Relaxed structures: monolayer GaTe on TaC(100)

The learned potential PET-MAD placed the sheet on the contact. DFT then relaxed the sheet and the contact's outer planes.

The sheet on a slab of the contact (C64Ga22Ta64Te22), relaxed in r2SCAN+rVV10:
172
Lattice="0 7.0388 0 -22.3512 -3.5194 0 0 0 29.1791" pbc="T T F"
C -19.557 -2.2 7.063
C -9.779 -1.1 7.063
C -16.763 -0.88 7.063
C 0 0 7.063
C -6.985 0.22 7.063
C -13.97 0.44 7.063
C -20.954 0.66 7.063
C -4.191 1.54 7.063
C -11.176 1.76 7.063
C -18.16 1.98 7.063
C -1.397 2.859 7.063
C -8.382 3.079 7.063
C -15.366 3.299 7.063
C -5.588 4.399 7.063
C -12.572 4.619 7.063
C -2.794 5.719 7.063
Ta -14.668 -1.65 7.253
Ta -21.653 -1.43 7.253
Ta -4.889 -0.55 7.253
Ta -11.874 -0.33 7.253
Ta -18.859 -0.11 7.253
Ta -2.095 0.77 7.253
Ta -9.08 0.99 7.253
Ta -16.065 1.21 7.253
Ta -6.286 2.31 7.253
Ta -13.271 2.53 7.253
Ta -20.256 2.749 7.253
Ta -3.492 3.629 7.253
Ta -10.477 3.849 7.253
Ta -17.462 4.069 7.253
Ta -0.699 4.949 7.253
Ta -7.683 5.169 7.253
C -14.668 -1.65 9.289
C -21.653 -1.43 9.289
C -4.889 -0.55 9.289
C -11.874 -0.33 9.289
C -18.859 -0.11 9.289
C -2.095 0.77 9.289
C -9.08 0.99 9.289
C -16.065 1.21 9.289
C -6.286 2.31 9.289
C -13.271 2.53 9.289
C -20.256 2.749 9.289
C -3.492 3.629 9.289
C -10.477 3.849 9.289
C -17.462 4.069 9.289
C -0.699 4.949 9.289
C -7.683 5.169 9.289
Ta -19.557 -2.2 9.433
Ta -9.779 -1.1 9.433
Ta -16.763 -0.88 9.433
Ta 0 0 9.433
Ta -6.985 0.22 9.433
Ta -13.97 0.44 9.433
Ta -20.954 0.66 9.433
Ta -4.191 1.54 9.433
Ta -11.176 1.76 9.433
Ta -18.16 1.98 9.433
Ta -1.397 2.859 9.433
Ta -8.382 3.079 9.433
Ta -15.366 3.299 9.433
Ta -5.588 4.399 9.433
Ta -12.572 4.619 9.433
Ta -2.794 5.719 9.433
Ta -14.668 -1.65 11.51
Ta -21.653 -1.43 11.51
Ta -4.889 -0.55 11.51
Ta -11.874 -0.33 11.51
Ta -18.859 -0.11 11.51
Ta -2.095 0.77 11.51
Ta -9.08 0.99 11.51
Ta -16.065 1.21 11.51
Ta -6.286 2.31 11.51
Ta -13.271 2.53 11.51
Ta -20.256 2.749 11.51
Ta -3.492 3.629 11.51
Ta -10.477 3.849 11.51
Ta -17.462 4.069 11.51
Ta -0.699 4.949 11.51
Ta -7.683 5.169 11.51
C -19.557 -2.2 11.634
C -9.779 -1.1 11.634
C -16.763 -0.88 11.634
C 0 0 11.634
C -6.985 0.22 11.634
C -13.97 0.44 11.634
C -20.954 0.66 11.634
C -4.191 1.54 11.634
C -11.176 1.76 11.634
C -18.16 1.98 11.634
C -1.397 2.859 11.634
C -8.382 3.079 11.634
C -15.366 3.299 11.634
C -5.588 4.399 11.634
C -12.572 4.619 11.634
C -2.794 5.719 11.634
Ta -22.34 -3.514 13.67
Ta -19.551 -2.194 13.682
Ta -9.787 -1.108 13.713
Ta -16.77 -0.886 13.678
Ta -6.984 0.22 13.673
Ta -13.981 0.434 13.674
Ta -20.947 0.669 13.681
Ta -4.183 1.55 13.714
Ta -11.193 1.759 13.7
Ta -18.16 1.978 13.675
Ta -1.379 2.857 13.675
Ta -8.38 3.068 13.696
Ta -15.377 3.291 13.683
Ta -5.588 4.413 13.692
Ta -12.589 4.62 13.675
Ta -2.774 5.72 13.704
C -14.68 -1.656 13.812
C -21.64 -1.426 13.814
C -4.881 -0.542 13.835
C -11.887 -0.334 13.848
C -18.861 -0.102 13.837
C -9.087 0.982 13.834
C -16.067 1.196 13.819
C -6.282 2.313 13.841
C -13.289 2.531 13.83
C -20.253 2.762 13.816
C -3.483 3.639 13.84
C -10.484 3.839 13.84
C -17.462 4.062 13.842
C -0.681 4.949 13.837
C -7.687 5.168 13.842
C -2.083 0.775 13.852
Te -18.227 -1.488 17.039
Te -10.086 -1.455 16.959
Te -4.033 1.945 16.966
Te -12.068 2.04 16.996
Te -8.061 2.071 16.982
Te -6.008 5.485 16.992
Te -2.019 5.521 16.991
Te -22.291 -1.51 17.089
Te -14.102 -1.437 17.087
Te -20.24 1.979 17.087
Te -16.17 2.1 17.066
Ga -8.051 -0.321 18.233
Ga -4.016 -0.364 18.29
Ga -16.18 -0.281 18.336
Ga -12.066 -0.267 18.324
Ga -22.31 3.154 18.311
Ga -14.106 3.235 18.331
Ga -10.072 3.235 18.279
Ga -6.028 3.162 18.279
Ga -2.016 3.161 18.271
Ga -20.24 -0.338 18.377
Ga -18.207 3.229 18.36
Ga -8.059 -0.321 20.683
Ga -4.005 -0.332 20.718
Ga -22.304 3.173 20.749
Ga -10.085 3.228 20.719
Ga -6.018 3.172 20.71
Ga -2.005 3.191 20.713
Ga -20.238 -0.329 20.803
Ga -16.187 -0.294 20.782
Ga -12.078 -0.297 20.757
Ga -18.214 3.224 20.797
Ga -14.118 3.205 20.772
Te -22.322 -1.5 21.981
Te -14.119 -1.468 22.004
Te -10.056 -1.487 22.006
Te -20.262 2.036 22.03
Te -12.078 2.042 22.027
Te -8.056 2.017 21.956
Te -4.011 2.001 21.994
Te -16.165 2.054 22.042
Te -6.038 5.528 21.951
Te -1.996 5.524 21.996
Te -18.206 -1.477 22.076

The sheet on a slab of the contact (C80Ga22Ta80Te22), relaxed in r2SCAN+rVV10:
204
Lattice="0 7.0388 0 -22.3512 -3.5194 0 0 0 31.4157" pbc="T T F"
C -14.668 -1.65 7.065
C -21.653 -1.43 7.065
C -4.889 -0.55 7.065
C -11.874 -0.33 7.065
C -18.859 -0.11 7.065
C -2.095 0.77 7.065
C -9.08 0.99 7.065
C -16.065 1.21 7.065
C -6.286 2.31 7.065
C -13.271 2.53 7.065
C -20.256 2.749 7.065
C -3.492 3.629 7.065
C -10.477 3.849 7.065
C -17.462 4.069 7.065
C -0.699 4.949 7.065
C -7.683 5.169 7.065
Ta -19.557 -2.2 7.267
Ta -9.779 -1.1 7.267
Ta -16.763 -0.88 7.267
Ta 0 0 7.267
Ta -6.985 0.22 7.267
Ta -13.97 0.44 7.267
Ta -20.954 0.66 7.267
Ta -4.191 1.54 7.267
Ta -11.176 1.76 7.267
Ta -18.16 1.98 7.267
Ta -1.397 2.859 7.267
Ta -8.382 3.079 7.267
Ta -15.366 3.299 7.267
Ta -5.588 4.399 7.267
Ta -12.572 4.619 7.267
Ta -2.794 5.719 7.267
C -19.557 -2.2 9.364
Ta -14.668 -1.65 9.38
Ta -21.653 -1.43 9.38
C -9.779 -1.1 9.364
C -16.763 -0.88 9.364
Ta -4.889 -0.55 9.38
Ta -11.874 -0.33 9.38
Ta -18.859 -0.11 9.38
C 0 0 9.364
C -6.985 0.22 9.364
C -13.97 0.44 9.364
C -20.954 0.66 9.364
Ta -2.095 0.77 9.38
Ta -9.08 0.99 9.38
Ta -16.065 1.21 9.38
C -4.191 1.54 9.364
C -11.176 1.76 9.364
C -18.16 1.98 9.364
Ta -6.286 2.31 9.38
Ta -13.271 2.53 9.38
Ta -20.256 2.749 9.38
C -1.397 2.859 9.364
C -8.382 3.079 9.364
C -15.366 3.299 9.364
Ta -3.492 3.629 9.38
Ta -10.477 3.849 9.38
Ta -17.462 4.069 9.38
C -5.588 4.399 9.364
C -12.572 4.619 9.364
Ta -0.699 4.949 9.38
Ta -7.683 5.169 9.38
C -2.794 5.719 9.364
Ta -19.557 -2.2 11.595
C -14.668 -1.65 11.601
C -21.653 -1.43 11.601
Ta -9.779 -1.1 11.595
Ta -16.763 -0.88 11.595
C -4.889 -0.55 11.601
C -11.874 -0.33 11.601
C -18.859 -0.11 11.601
Ta 0 0 11.595
Ta -6.985 0.22 11.595
Ta -13.97 0.44 11.595
Ta -20.954 0.66 11.595
C -2.095 0.77 11.601
C -9.08 0.99 11.601
C -16.065 1.21 11.601
Ta -4.191 1.54 11.595
Ta -11.176 1.76 11.595
Ta -18.16 1.98 11.595
C -6.286 2.31 11.601
C -13.271 2.53 11.601
C -20.256 2.749 11.601
Ta -1.397 2.859 11.595
Ta -8.382 3.079 11.595
Ta -15.366 3.299 11.595
C -3.492 3.629 11.601
C -10.477 3.849 11.601
C -17.462 4.069 11.601
Ta -5.588 4.399 11.595
Ta -12.572 4.619 11.595
C -0.699 4.949 11.601
C -7.683 5.169 11.601
Ta -2.794 5.719 11.595
C -19.557 -2.2 13.832
Ta -14.668 -1.65 13.832
Ta -21.653 -1.43 13.832
C -9.779 -1.1 13.832
C -16.763 -0.88 13.832
Ta -4.889 -0.55 13.832
Ta -11.874 -0.33 13.832
Ta -18.859 -0.11 13.832
C 0 0 13.832
C -6.985 0.22 13.832
C -13.97 0.44 13.832
C -20.954 0.66 13.832
Ta -2.095 0.77 13.832
Ta -9.08 0.99 13.832
Ta -16.065 1.21 13.832
C -4.191 1.54 13.832
C -11.176 1.76 13.832
C -18.16 1.98 13.832
Ta -6.286 2.31 13.832
Ta -13.271 2.53 13.832
Ta -20.256 2.749 13.832
C -1.397 2.859 13.832
C -8.382 3.079 13.832
C -15.366 3.299 13.832
Ta -3.492 3.629 13.832
Ta -10.477 3.849 13.832
Ta -17.462 4.069 13.832
C -5.588 4.399 13.832
C -12.572 4.619 13.832
Ta -0.699 4.949 13.832
Ta -7.683 5.169 13.832
C -2.794 5.719 13.832
Ta -19.576 -2.196 15.939
Ta -6.975 0.23 15.932
Ta -13.971 0.441 15.934
Ta -20.966 0.652 15.934
Ta -4.183 1.546 15.945
Ta -1.404 2.851 15.941
Ta -8.362 3.075 15.935
Ta -5.58 4.412 15.947
Ta -2.794 5.716 15.936
Ta -0.011 7.027 15.948
Ta -9.753 -1.102 15.973
Ta -16.77 -0.893 15.986
Ta -11.166 1.774 15.989
Ta -18.181 1.981 15.974
Ta -15.361 3.279 15.964
Ta -12.577 4.642 15.965
C -14.671 -1.65 16.116
C -21.669 -1.436 16.084
C -4.887 -0.533 16.089
C -11.866 -0.318 16.105
C -18.877 -0.116 16.12
C -2.095 0.759 16.111
C -9.061 0.996 16.127
C -16.071 1.198 16.109
C -6.272 2.316 16.083
C -13.268 2.534 16.111
C -20.279 2.752 16.105
C -3.494 3.639 16.109
C -10.465 3.86 16.115
C -17.471 4.056 16.111
C -0.702 4.93 16.089
C -7.66 5.168 16.107
Te -12.928 -1.412 19.192
Te -8.959 -1.352 19.195
Te -17.011 -1.28 19.152
Te -10.974 2.1 19.164
Te -18.983 2.202 19.185
Te -14.988 2.245 19.19
Te -2.809 2.197 19.233
Te -21.012 -1.28 19.293
Te -6.867 2.162 19.311
Te -4.822 5.649 19.29
Te -0.739 5.797 19.266
Ga -14.974 -0.161 20.42
Ga -10.95 -0.204 20.497
Ga -6.891 -0.214 20.519
Ga -18.982 -0.098 20.524
Ga -12.954 3.317 20.493
Ga -8.957 3.319 20.466
Ga -21.022 3.394 20.531
Ga -17.002 3.405 20.476
Ga -0.752 3.402 20.524
Ga -2.786 -0.126 20.558
Ga -4.812 3.341 20.59
Ga -14.97 -0.152 22.872
Ga -10.932 -0.167 22.926
Ga -12.934 3.338 22.919
Ga -17.007 3.403 22.916
Ga -8.938 3.351 22.912
Ga -6.881 -0.193 22.956
Ga -18.992 -0.121 22.954
Ga -2.792 -0.131 22.996
Ga -21.029 3.37 22.971
Ga -4.81 3.352 23.013
Ga -0.757 3.39 22.974
Te -14.981 2.184 24.149
Te -8.925 -1.357 24.202
Te -21.035 -1.299 24.193
Te -16.97 -1.312 24.199
Te -12.964 -1.345 24.159
Te -18.993 2.213 24.231
Te -10.935 2.163 24.209
Te -6.9 2.179 24.179
Te -4.836 5.719 24.24
Te -0.733 5.741 24.231
Te -2.772 2.206 24.277
